Relaxed structures: amorphous SiO2/HfO2 with an oxide layer of 50% B and 50% W

Each slab has the added oxide between SiO2 below and HfO2 above. Learned potentials melted, quenched and relaxed it. DFT then relaxed only its middle, for up to 12 steps.

A slab (B4Hf24O114Si24W4), relaxed in r2SCAN:
170
Lattice="10.5 0 0 0 10.5 0 0 0 30" pbc="T T F"
O 3.696 0.195 5.427
O 1.957 2.213 5.465
O 0.95 10.071 5.514
O 6.264 9.827 5.627
O 7.103 7.134 5.801
O 8.821 9.131 5.81
Si 2.177 0.62 5.887
O 6.562 4.452 5.895
O 9.173 5.46 5.891
O 1.336 4.87 5.981
O 0.394 7.495 6.142
O 3.919 3.954 6.24
Si 5.102 0.3 6.284
Si 2.313 3.588 6.331
Si 7.601 5.665 6.338
Si 7.304 8.705 6.255
Si 10.387 9.056 6.298
O 5.554 1.892 6.403
Si 0.138 5.901 6.492
Si 5.445 3.518 6.698
O 2.238 0.575 7.496
O 10.259 9.547 7.841
O 4.855 10.169 7.768
O 2.057 3.175 7.879
O 6.982 8.707 7.869
O 7.612 5.646 7.96
O 0.058 5.784 8.106
O 5.776 3.847 8.287
Si 1.889 1.726 8.563
Si 5.565 8.991 8.633
O 4.657 7.613 8.673
O 0.335 1.472 8.96
Si 6.919 4.729 9.091
O 2.142 7.023 9.11
Si 10.296 10.442 9.169
Si 0.857 6.088 9.471
O 2.922 1.524 9.755
O 7.957 3.756 9.81
Si 3.617 6.998 9.776
O 8.831 0.174 9.897
O 6.288 5.766 10.138
O 5.856 9.591 10.113
O 1.382 4.752 10.262
O 0.738 9.764 10.347
O 3.794 5.483 10.382
O 10.384 6.892 10.486
O 3.712 7.97 11.077
Si 3.192 1.598 11.337
Si 2.667 4.685 11.265
Si 8.674 0.693 11.43
Si 8.324 3.753 11.396
Si 5.743 10.318 11.549
O 4.729 1.079 11.566
O 9.588 4.698 11.647
O 8.631 2.252 11.704
O 3.082 3.182 11.703
Si 6.713 5.928 11.688
Si 9.557 6.314 11.746
O 8.03 6.862 11.68
Si 0.874 10.074 11.974
O 7.258 0.172 12.1
O 2.114 0.66 12.108
O 7.074 4.428 12.211
O 9.915 0.239 12.336
O 5.55 6.623 12.511
Si 4.531 7.873 12.473
O 2.384 5.519 12.633
O 5.286 9.272 12.683
O 0.978 8.898 13.05
O 10.105 6.708 13.172
O 3.576 7.637 13.709
Si 2.706 6.321 14.004
O 8.858 8.91 14.206
O 8.004 1.951 14.547
W 10.422 7.96 14.548
Hf 7.777 0.031 14.74
O 9.411 3.895 14.788
O 1.527 6.894 14.892
O 3.502 5.308 15.024
B 8.585 2.923 15.302
O 5.951 10.328 15.399
O 5.588 8.016 15.669
O 0.479 9.277 15.73
O 9.737 6.856 15.84
B 5.15 9.332 15.831
O 0.953 1.479 16.169
O 7.465 5.697 16.163
O 8.956 0.176 16.306
O 3.92 9.539 16.403
O 1.31 4.576 16.453
Hf 9.725 4.886 16.463
O 8.423 3.067 16.683
W 3.036 4.993 16.806
W 6.401 6.854 16.913
W 0.164 0.209 16.978
O 3.836 3.486 17.208
O 4.803 6 17.19
O 7.455 8.373 17.358
B 3.319 10.121 17.474
O 1.952 9.88 17.705
O 2.494 6.007 18.269
O 3.988 0.314 18.444
O 9.764 4.266 18.412
O 10.018 1.307 18.48
O 10.166 9.293 18.543
O 6.65 1.35 18.659
O 6.91 6.529 18.748
O 10.182 6.78 18.725
Hf 8.281 2.808 18.826
O 6.517 3.81 18.769
Hf 4.81 2.566 18.964
Hf 8.531 7.948 19.032
Hf 1.34 8.103 19.038
O 2.817 2.458 19.36
O 3.265 8.163 19.492
B 1.777 2.851 20.088
O 4.565 4.339 20.059
Hf 10.153 0.252 20.237
Hf 10.118 5.299 20.205
O 8.36 9.531 20.247
Hf 6.707 0.24 20.318
O 1.436 4.183 20.304
Hf 6.527 5.249 20.274
Hf 3.278 5.906 20.259
Hf 3.518 10.04 20.336
O 8.368 4.206 20.442
O 1.37 9.6 20.437
O 5.316 9.386 20.523
O 4.973 1.511 20.719
O 8.463 1.568 20.657
O 1.067 1.816 20.734
O 1.351 6.774 20.695
O 8.486 6.762 20.716
O 5.021 6.669 20.802
O 3.167 0.379 22.38
O 6.672 0.379 22.381
O 10.17 0.378 22.382
O 3.175 5.629 22.381
O 6.676 5.629 22.377
O 10.172 5.628 22.379
O 3.176 2.906 22.581
O 6.677 2.907 22.578
O 10.175 2.906 22.579
O 3.175 8.158 22.575
O 6.673 8.156 22.572
O 10.175 8.156 22.575
Hf 1.424 1.794 22.866
Hf 4.927 1.796 22.865
Hf 8.425 1.794 22.867
Hf 1.425 7.045 22.862
Hf 4.924 7.045 22.86
Hf 8.424 7.045 22.86
Hf 3.176 4.38 23.967
Hf 6.677 4.384 23.965
Hf 10.175 4.38 23.967
Hf 3.173 9.632 23.965
Hf 6.673 9.629 23.964
Hf 10.173 9.631 23.965
O 1.422 0.426 24.339
O 4.921 0.427 24.337
O 8.423 0.427 24.341
O 1.425 5.676 24.335
O 4.927 5.677 24.334
O 8.424 5.68 24.338
O 1.424 3.234 24.395
O 4.928 3.237 24.391
O 8.425 3.237 24.392
O 1.423 8.485 24.387
O 4.924 8.485 24.388
O 8.422 8.486 24.384

A slab (B4Hf24O114Si24W4), relaxed in r2SCAN:
170
Lattice="10.5 0 0 0 10.5 0 0 0 30" pbc="T T F"
O 8.274 3.358 5.337
O 6.327 1.685 5.418
O 5.627 4.313 5.652
O 10.084 5.055 5.746
O 4.597 10.316 5.778
O 1.891 0.118 5.877
Si 6.782 3.162 5.909
O 0.167 2.249 6.051
Si 9.652 3.538 6.193
O 1.067 7.062 6.199
O 9.02 7.674 6.218
O 9.786 10.264 6.178
Si 5.993 0.391 6.346
O 7.184 9.766 6.28
O 3.271 8.268 6.418
O 3.303 5.57 6.493
Si 3.222 9.884 6.498
Si 0.534 0.724 6.581
Si 10.114 6.482 6.556
Si 8.67 9.215 6.709
Si 4.653 4.762 6.918
Si 2.508 6.942 6.91
O 6.888 3.154 7.537
O 4.352 3.371 7.754
O 9.363 3.619 7.776
O 5.704 0.952 7.87
O 5.41 5.811 7.884
O 9.987 6.098 8.148
O 3.261 10.345 8.05
O 0.81 0.624 8.21
Si 5.638 2.513 8.343
O 8.748 9.251 8.33
O 2.224 7.022 8.503
Si 9.175 4.836 8.815
O 6.569 7.898 8.828
Si 2.168 0.381 9.1
O 7.698 5.417 9.079
Si 6.348 6.304 9.084
Si 7.689 8.876 9.491
O 2.724 1.753 9.755
O 5.844 2.771 9.911
Si 1.899 6.682 10.024
O 7.104 10.225 10.203
O 9.708 4.333 10.262
O 1.665 5.103 10.317
O 2.088 9.822 10.315
O 5.685 6.079 10.529
O 0.608 7.4 10.737
O 8.355 7.992 10.677
O 3.243 7.1 10.791
Si 0.536 4.317 11.17
Si 2.627 2.195 11.316
Si 5.52 2.822 11.503
O 1.188 2.888 11.486
O 3.926 3.066 11.688
Si 7.192 0.232 11.751
Si 2.335 9.905 11.934
O 8.609 0.999 12.03
O 6.031 1.356 12.049
Si 5.886 5.772 12.098
O 6.145 4.156 12.229
O 2.69 0.915 12.292
Si 0.545 7.814 12.321
Si 8.066 7.914 12.274
Si 3.35 7.319 12.387
O 3.53 8.943 12.515
O 0.922 9.375 12.525
O 7.297 9.33 12.64
O 0.152 4.888 12.671
O 7.16 6.624 12.651
O 4.561 6.36 12.888
O 9.547 7.665 12.936
O 1.841 7.01 12.98
B 9.034 1.192 13.304
O 10.371 1.266 13.567
O 8.133 1.28 14.338
W 0.531 4.539 14.502
O 1.654 3.271 14.588
B 0.354 0.752 14.748
O 1.634 0.425 14.904
O 1.31 5.864 15.327
O 9.539 4.004 15.408
B 8.574 1.158 15.642
O 9.883 0.551 15.781
O 2.835 8.264 16.006
O 6.018 7.431 16.183
O 5.036 9.865 16.162
O 6.224 4.112 16.303
Hf 2.799 10.232 16.318
O 7.961 9.399 16.529
O 0.351 7.897 16.609
O 7.94 1.683 16.688
Hf 8.082 3.849 16.879
O 3.533 5.934 17.052
W 1.978 7.004 17.09
W 6.298 9.013 17.055
Hf 5.561 5.725 17.171
O 3.83 1.132 17.419
Hf 9.967 9.454 17.43
O 7.89 5.745 17.461
O 1.345 10.183 17.556
O 0.798 5.647 17.827
O 6.149 10.275 18.593
O 8.502 3.114 18.738
O 2.238 7.808 18.67
O 6.197 7.844 18.654
O 9.287 0.253 18.905
O 9.218 8.171 18.948
O 2.616 2.645 19.037
O 5.959 5.288 19.04
O 5.688 2.393 19.084
Hf 7.587 1.199 19.24
W 4.02 1.522 19.154
B 0.523 5.562 19.15
Hf 7.857 6.437 19.385
O 9.713 5.454 19.596
O 3.759 10.403 19.929
O 1.499 5.423 20.053
Hf 5.907 8.967 20.484
O 0.801 10.211 20.514
Hf 9.213 3.708 20.614
Hf 5.772 3.998 20.607
Hf 2.18 8.805 20.57
Hf 9.52 9.341 20.605
Hf 2.442 3.852 20.685
O 7.531 10.294 20.741
O 4.096 4.92 20.877
O 7.606 5.014 20.859
O 4.128 2.366 21.041
O 7.625 2.404 21.003
O 0.521 2.892 21.038
O 7.436 7.719 20.992
O 4.143 8.063 21.024
O 0.517 7.795 21.091
O 2.323 3.686 22.706
O 5.824 3.69 22.707
O 9.316 3.691 22.708
O 2.323 8.935 22.701
O 5.824 8.939 22.702
O 9.315 8.939 22.702
O 2.326 1.16 22.896
O 5.828 1.162 22.902
O 9.326 1.163 22.9
O 2.325 6.409 22.898
O 5.826 6.412 22.902
O 9.324 6.412 22.9
Hf 0.576 2.275 23.188
Hf 4.076 2.276 23.188
Hf 7.576 2.28 23.191
Hf 0.576 7.524 23.184
Hf 4.077 7.524 23.185
Hf 7.575 7.529 23.188
Hf 2.326 4.939 24.288
Hf 5.827 4.94 24.292
Hf 9.324 4.941 24.291
Hf 2.326 10.188 24.284
Hf 5.827 10.189 24.288
Hf 9.325 10.19 24.286
O 0.577 0.835 24.713
O 4.075 0.835 24.714
O 7.577 0.837 24.714
O 0.574 3.645 24.659
O 4.076 3.644 24.661
O 7.573 3.646 24.669
O 0.576 6.087 24.714
O 4.075 6.087 24.715
O 7.577 6.088 24.716
O 0.573 8.894 24.654
O 4.075 8.894 24.656
O 7.574 8.896 24.664

A slab (B4Hf24O114Si24W4), relaxed in r2SCAN:
170
Lattice="10.5 0 0 0 10.5 0 0 0 30" pbc="T T F"
O 10.432 10.447 5.178
O 2.629 0.649 5.278
O 0.204 5.222 5.276
O 7.85 9.579 5.301
O 2.8 4.302 5.395
O 0.784 2.546 5.456
O 5.471 4.987 5.507
O 8.093 5.905 5.466
O 9.876 7.841 5.629
O 6.049 7.687 5.66
O 5.212 10.276 5.675
Si 1.084 0.961 5.759
Si 1.238 4.073 5.857
Si 9.383 9.387 5.871
O 4.524 2.376 5.991
Si 6.55 6.152 5.974
Si 9.622 6.257 5.976
Si 4.026 0.804 6.147
Si 4.257 4.004 6.09
Si 6.425 9.243 6.059
O 1.032 0.646 7.347
O 1.184 4.244 7.469
O 9.28 9.691 7.476
O 4.113 4.438 7.648
O 6.723 6.075 7.568
O 9.85 6.064 7.595
O 3.598 0.367 7.68
O 6.734 9.429 7.661
Si 8.024 10.09 8.424
Si 2.177 0.593 8.469
O 7.815 1.216 8.515
Si 0.467 5.274 8.489
O 5.628 2.714 8.794
Si 4.697 4.011 9.091
O 1.66 6.203 9.098
Si 6.319 6.479 9.064
O 2.26 1.919 9.322
O 5.331 7.75 9.38
O 1.79 9.86 9.448
Si 6.958 2.157 9.539
O 10.409 4.417 9.744
O 5.562 5.208 9.701
O 7.659 6.673 9.949
O 8.029 9.492 9.915
O 7.804 3.366 10.255
O 3.652 3.744 10.295
Si 2.77 2.469 10.748
Si 1.865 6.639 10.658
O 6.44 1.239 10.759
Si 1.085 9.412 10.826
O 0.8 7.833 10.851
Si 4.768 7.928 10.912
O 3.358 7.135 10.987
O 10.159 10.071 11.164
Si 0.473 4.16 11.258
O 4.62 9.454 11.423
Si 8.666 9.501 11.407
O 1.41 2.873 11.503
O 3.601 1.411 11.604
O 1.379 5.448 11.647
Si 7.441 6.818 11.557
Si 8.094 3.834 11.807
O 5.906 7.266 11.878
O 8.465 8.001 12.031
O 2.083 9.79 12.016
O 9.673 3.87 12.15
O 7.611 5.338 12.191
Si 6.88 1.211 12.319
O 8.013 0.064 12.441
Si 4.23 0.173 12.426
O 7.402 2.692 12.741
O 5.577 0.752 13.133
B 2.135 9.497 13.394
O 3.209 3.636 13.724
O 2.281 8.092 13.711
O 3.431 10.188 13.804
O 1.044 10.082 14.169
B 0.868 0.872 14.607
O 10.028 1.268 14.816
O 3.237 6.275 14.827
B 2.896 7.614 14.793
O 1.914 1.587 15.059
W 3.333 4.482 15.185
O 8.566 7.128 15.5
O 8.982 9.442 15.488
O 7.36 1.275 15.681
B 9.443 8.19 15.735
O 4.89 4.127 15.944
O 3.27 8.361 15.904
Hf 2.897 10.47 15.872
W 8.884 0.694 16.161
O 1.998 4.112 16.343
O 0.139 7.936 16.32
O 7.285 4.863 16.438
O 4.718 0.226 16.517
O 6.047 7.378 16.767
O 1.109 0.021 16.896
W 7.582 6.539 16.971
O 10.346 5.433 17.223
O 9.597 2.06 17.328
Hf 0.507 3.454 17.627
Hf 5.841 4.04 17.844
Hf 4.179 7.806 17.816
O 8.112 10.397 17.812
O 4.533 2.452 17.856
Hf 5.939 0.663 17.958
O 2.146 6.928 17.966
W 0.391 7.016 18.001
O 8.678 7.656 18.046
O 7.094 2.441 18.29
O 4.628 5.832 18.281
O 3.029 9.495 18.439
O 1.82 2.237 18.543
O 5.559 9.152 18.683
Hf 1.27 0.103 18.802
O 7.386 5.547 18.767
O 0.203 8.796 18.979
O 9.936 3.814 19.282
Hf 8.765 9.301 19.509
Hf 8.619 2.164 19.569
Hf 3.624 2.449 19.64
O 10.44 6.333 19.627
O 10.007 0.58 19.707
O 5.017 0.922 19.765
O 5.23 3.874 19.819
O 3.83 7.587 20.036
Hf 8.746 5.377 20.247
Hf 4.213 9.63 20.222
Hf 4.358 5.603 20.311
O 7.644 0.439 20.385
O 2.566 0.572 20.427
O 2.79 4.233 20.357
O 8.174 7.638 20.691
O 8.098 3.574 20.883
O 5.679 9.421 21.779
O 5.744 6.1 21.872
O 0.724 2.281 22.12
O 0.73 5.873 22.076
O 0.706 9.237 22.094
O 3.132 9.357 22.107
O 5.944 2.391 22.164
O 3.21 5.895 22.166
O 3.149 2.239 22.252
Hf 7.136 0.552 22.4
Hf 2.309 4.103 22.394
Hf 2.103 7.557 22.413
Hf 2.021 0.553 22.477
O 8.404 5.595 22.456
Hf 7.345 7.422 22.583
O 8.38 9.447 22.627
O 8.455 1.963 23.052
Hf 7.257 3.9 23.542
Hf 4.619 9.33 23.521
Hf 9.983 5.781 23.64
Hf 4.739 6.031 23.675
Hf 10.041 9.122 23.678
Hf 4.671 2.143 23.774
Hf 10.216 2.443 23.773
O 3.896 4.107 23.844
O 0.98 4.106 23.92
O 5.915 0.366 23.97
O 0.789 7.533 23.982
O 3.476 7.648 24.011
O 5.968 7.859 23.957
O 0.388 0.518 24.126
O 3.365 0.49 24.083
O 8.849 7.473 24.101
O 9.067 4.053 24.482
O 6.428 5.386 24.462
O 6.197 2.834 24.782

A slab (B4Hf24O114Si24W4), relaxed in r2SCAN:
170
Lattice="10.5 0 0 0 10.5 0 0 0 30" pbc="T T F"
O 8.019 7.15 5.355
O 6.321 9.27 5.461
O 5.318 6.712 5.607
O 4.869 4.063 5.748
O 8.17 0.663 5.811
Si 6.573 7.713 5.933
O 5.598 1.404 5.982
O 0.346 6.641 6.002
Si 6.651 0.181 6.247
O 3.066 2.214 6.16
Si 4.449 5.534 6.348
O 2.818 5.676 6.254
O 0.367 1.914 6.399
Si 9.285 6.987 6.394
Si 4.62 2.615 6.48
O 8.524 3.012 6.58
Si 9.27 1.555 6.676
O 1.88 10.378 6.726
Si 1.857 1.486 6.957
Si 1.638 6.504 7.004
O 9.398 8.479 7.046
O 8.886 5.684 7.276
O 2.342 7.92 7.324
O 6.735 7.722 7.553
Si 8.494 4.187 7.692
O 6.513 10.289 7.845
O 4.791 5.529 7.943
O 9.37 0.597 7.999
Si 1.972 9.331 7.959
O 4.869 2.918 8.082
Si 9.541 9.507 8.302
O 7.057 4.287 8.393
O 2.27 1.735 8.545
O 1.124 5.967 8.471
O 9.59 3.572 8.72
Si 5.484 4.293 8.737
Si 6.81 8.898 8.663
O 0.569 9.319 8.795
O 3.149 9.835 8.951
O 8.337 9.035 9.272
Si 2.424 0.583 9.811
O 5.841 8.651 9.917
Si 1.087 6.287 10.078
Si 10.05 3.658 10.259
O 5.484 4.629 10.309
O 0.744 2.619 10.626
O 0.572 7.704 10.63
O 0.105 5.132 10.663
O 2.581 6.26 10.719
O 1.285 10.343 10.794
O 3.08 1.424 11.035
O 8.722 3.283 11.065
O 3.058 3.862 11.204
Si 2.103 2.635 11.527
Si 6.168 8.37 11.494
O 6.669 6.809 11.552
Si 0.978 8.956 11.6
Si 5.931 5.363 11.697
Si 3.076 5.3 11.908
O 7.227 9.528 11.937
O 4.848 8.513 12.396
O 7.231 1.682 12.494
Si 7.936 3.138 12.453
O 6.843 4.325 12.534
O 4.528 5.643 12.462
O 2.288 8.645 12.502
O 10.216 9.061 12.598
Si 7.34 0.172 13.085
O 1.575 2.852 13.076
O 2.021 5.223 13.162
Si 3.616 8.861 13.37
O 9.031 3.333 13.61
B 1.365 4.11 13.594
O 8.714 0.105 13.921
O 3.756 10.394 13.94
O 6.11 10.428 14.095
O 7.975 7.951 14.247
B 4.907 0.451 14.405
W 9.857 9.197 14.482
O 0.436 4.3 14.62
B 9.749 3.446 14.747
O 10.427 7.289 14.673
O 3.584 7.895 14.665
O 5.936 6.097 14.893
O 0.845 9.937 14.861
O 4.873 1.554 15.239
W 7.347 6.843 15.482
O 9.428 2.918 15.914
O 8.615 5.599 15.913
O 2.301 6.287 15.858
B 3.205 7.424 15.871
W 0.501 6.204 16.043
O 9.165 9.412 16.245
O 6.878 0.659 16.838
W 5.649 2.002 16.875
O 6.777 3.356 16.864
O 6.89 7.797 16.972
O 3.547 7.881 17.077
O 0.088 4.903 17.225
O 0.353 7.558 17.195
O 4.096 2.981 17.311
Hf 8.759 3.947 17.532
Hf 8.556 10.396 17.852
O 8.669 1.847 18.433
O 2.08 0.838 18.543
O 7.699 5.448 18.514
O 5.221 1.289 18.656
O 5.199 6.234 18.858
O 1.909 6.299 18.889
Hf 3.254 2.354 19.008
Hf 6.836 7.585 18.961
Hf 3.584 7.485 19.063
O 7.276 9.617 19.116
O 10.27 9.743 19.1
Hf 0.335 7.751 19.209
O 1.639 3.412 19.412
O 8.872 7.417 19.389
O 9.564 3.958 19.535
O 5.061 8.725 19.726
O 2.045 8.702 19.905
Hf 1.393 0.105 20.145
Hf 5.484 0.101 20.276
O 3.921 3.829 20.326
Hf 8.69 5.553 20.336
Hf 8.689 2.322 20.372
Hf 2.006 5.006 20.404
Hf 5.506 4.978 20.447
O 3.578 0.965 20.733
O 7.228 3.898 20.66
O 0.166 6.274 20.81
O 7.055 1.205 20.887
O 10.452 1.413 20.888
O 3.612 6.339 20.886
O 6.91 6.57 20.878
O 1.802 5.179 22.519
O 5.297 5.181 22.521
O 8.807 5.183 22.521
O 1.797 10.431 22.513
O 5.307 10.432 22.515
O 8.802 10.433 22.514
O 1.806 2.459 22.702
O 5.3 2.459 22.707
O 8.803 2.459 22.707
O 1.803 7.705 22.711
O 5.302 7.707 22.709
O 8.8 7.708 22.709
Hf 0.054 1.34 22.994
Hf 3.552 1.341 22.992
Hf 7.052 1.342 22.995
Hf 0.051 6.589 23.004
Hf 3.552 6.588 23.004
Hf 7.051 6.591 23.001
Hf 1.804 3.923 24.1
Hf 5.301 3.924 24.102
Hf 8.805 3.924 24.1
Hf 1.802 9.175 24.098
Hf 5.303 9.176 24.098
Hf 8.802 9.179 24.099
O 0.056 2.774 24.52
O 3.552 2.771 24.527
O 7.052 2.777 24.523
O 0.056 5.217 24.478
O 3.548 5.215 24.477
O 7.052 5.218 24.472
O 0.05 8.027 24.526
O 3.554 8.025 24.53
O 7.05 8.028 24.527
O 0.051 10.469 24.469
O 3.55 10.465 24.46
O 7.054 10.471 24.47

A slab (B4Hf24O114Si24W4), relaxed in r2SCAN:
170
Lattice="10.5 0 0 0 10.5 0 0 0 30" pbc="T T F"
O 5.676 0.878 5.278
O 5.989 3.707 5.41
O 4.788 8.552 5.494
O 7.83 5.786 5.686
O 5.156 6.067 6.041
O -0.001 6.681 6.133
Si 5.198 10.013 6.097
Si 5.959 2.256 6.16
Si 6.423 5.077 6.186
O 2.629 6.923 6.173
Si 4.192 7.309 6.4
O 1.403 4.589 6.55
Si 8.938 6.659 6.54
O 8.448 8.192 6.534
O 2.158 2.069 6.554
O 8.978 0.225 6.768
O 7.445 2.252 6.784
O 3.774 10.405 6.766
Si 1.363 6.176 6.873
O 10.113 2.678 7.076
O 6.44 9.789 7.118
Si 1.163 3.161 7.236
O 4.737 2.256 7.26
Si 8.029 9.513 7.326
Si 3.377 1.341 7.35
Si 8.837 1.728 7.381
O 6.666 4.734 7.78
O 4.245 7.67 7.998
O 8.926 6.031 8.051
O 1.363 6.406 8.501
O 6.693 7.176 8.621
Si 7.486 5.762 8.734
O 2.813 1.052 8.848
O 1.645 3.34 8.792
O 8.263 9.516 8.937
O 8.643 1.626 8.988
Si 5.213 7.354 9.238
Si 2.331 2.274 9.774
Si 8.132 0.333 9.9
Si 1.305 7.138 10
O 0.103 8.228 10.107
O 4.908 6.067 10.21
O 5.166 8.63 10.193
O 7.817 5.468 10.274
O 3.53 3.093 10.475
O 2.616 8.052 10.476
O 6.644 0.573 10.578
O 1.372 1.582 10.85
O 1.005 5.939 11.09
O 9.154 10.397 11.076
Si 3.948 8.602 11.273
Si 9.787 8.915 11.35
O 8.538 7.868 11.598
Si 8.04 6.315 11.664
Si 5.605 0.576 11.848
O 4.234 10.133 11.831
Si 5.035 6.059 11.864
Si 3.953 3.148 12.037
O 0.291 3.52 12.128
O 5.171 2.09 12.2
Si 1.17 2.18 12.343
Si 0.25 5.127 12.294
O 4.415 4.661 12.401
O 9.198 5.527 12.449
O 6.575 6.228 12.351
O 4.258 7.416 12.36
O 0.326 9.165 12.575
O 2.653 2.648 12.88
O 6.495 0.113 13.157
O 0.492 1.013 13.202
B 0.741 10.151 13.467
O 0.97 5.449 13.718
O 8.781 9.48 14.382
O 1.416 9.841 14.584
W 7.553 0.111 14.666
O 8.398 1.668 15.087
O 10.245 3.628 15.198
O 2.765 4.046 15.289
W 1.19 4.883 15.508
O 7.832 5.488 15.977
O 1.881 6.608 15.959
O 6.669 9.871 16.025
O 5.579 1.712 16.143
O 2.774 1.847 16.102
Si 9.54 2.422 16.101
B 3.229 3.092 16.304
Hf 1.792 0.174 16.377
O 10.181 6.542 16.436
O 0.098 1.258 16.451
B 0.836 7.322 16.496
O 3.918 9.929 16.518
O 0.983 8.544 17.074
W 5.276 0.37 17.165
O 1.078 4.252 17.201
O 8.677 2.962 17.346
O 3.934 3.569 17.321
O 7.633 7.867 17.302
W 8.413 6.272 17.358
O 1.909 0.046 18.47
O 6.677 0.05 18.555
O 4.373 1.06 18.637
O 7.134 5.563 18.639
O 9.622 5.126 18.787
O 9.555 7.645 18.881
O 9.567 10.113 18.982
O 6.159 2.936 19.141
Hf 0.783 8.956 19.106
Hf 8.091 3.566 19.205
Hf 0.983 3.961 19.172
O 2.733 5.142 19.154
Hf 7.819 8.878 19.202
Hf 4.191 3.475 19.32
O 5.768 8.145 19.402
O 3.166 8.323 19.525
O 2.313 2.538 19.625
O 10.068 2.61 19.656
Hf 2.889 0.683 20.213
B 4.515 8.496 20.15
Hf 6.134 1.116 20.351
Hf 9.56 0.898 20.508
Hf 6.237 6.337 20.496
Hf 9.643 6.328 20.498
Hf 2.75 6.535 20.548
O 0.925 7.482 20.545
O 7.897 2.082 20.63
O 7.923 7.467 20.743
O 4.691 4.898 20.77
O 4.57 9.883 20.769
O 0.985 10.318 20.848
O 4.412 2.032 20.876
O 8.009 4.869 20.92
O 0.827 4.955 20.927
O 7.854 10.121 20.902
O 4.529 7.427 21.16
O 2.724 0.76 22.564
O 6.223 0.764 22.565
O 9.716 0.765 22.565
O 2.725 6.01 22.563
O 6.222 6.013 22.563
O 9.716 6.014 22.564
O 2.728 3.484 22.755
O 6.228 3.487 22.761
O 9.728 3.489 22.761
O 2.729 8.735 22.757
O 6.229 8.738 22.761
O 9.727 8.739 22.761
Hf 0.978 4.601 23.047
Hf 4.478 4.602 23.048
Hf 0.979 9.851 23.048
Hf 4.479 9.852 23.049
Hf 7.977 4.604 23.05
Hf 7.977 9.854 23.052
Hf 2.728 2.015 24.148
Hf 2.729 7.264 24.146
Hf 6.228 7.265 24.149
Hf 9.727 7.268 24.149
Hf 6.228 2.017 24.151
Hf 9.727 2.018 24.15
O 0.975 0.722 24.518
O 4.479 0.722 24.52
O 7.973 0.725 24.525
O 0.975 5.972 24.516
O 4.478 5.971 24.519
O 7.973 5.974 24.523
O 0.981 3.163 24.574
O 4.476 3.163 24.575
O 7.979 3.167 24.576
O 0.981 8.413 24.573
O 4.478 8.413 24.575
O 7.979 8.416 24.577
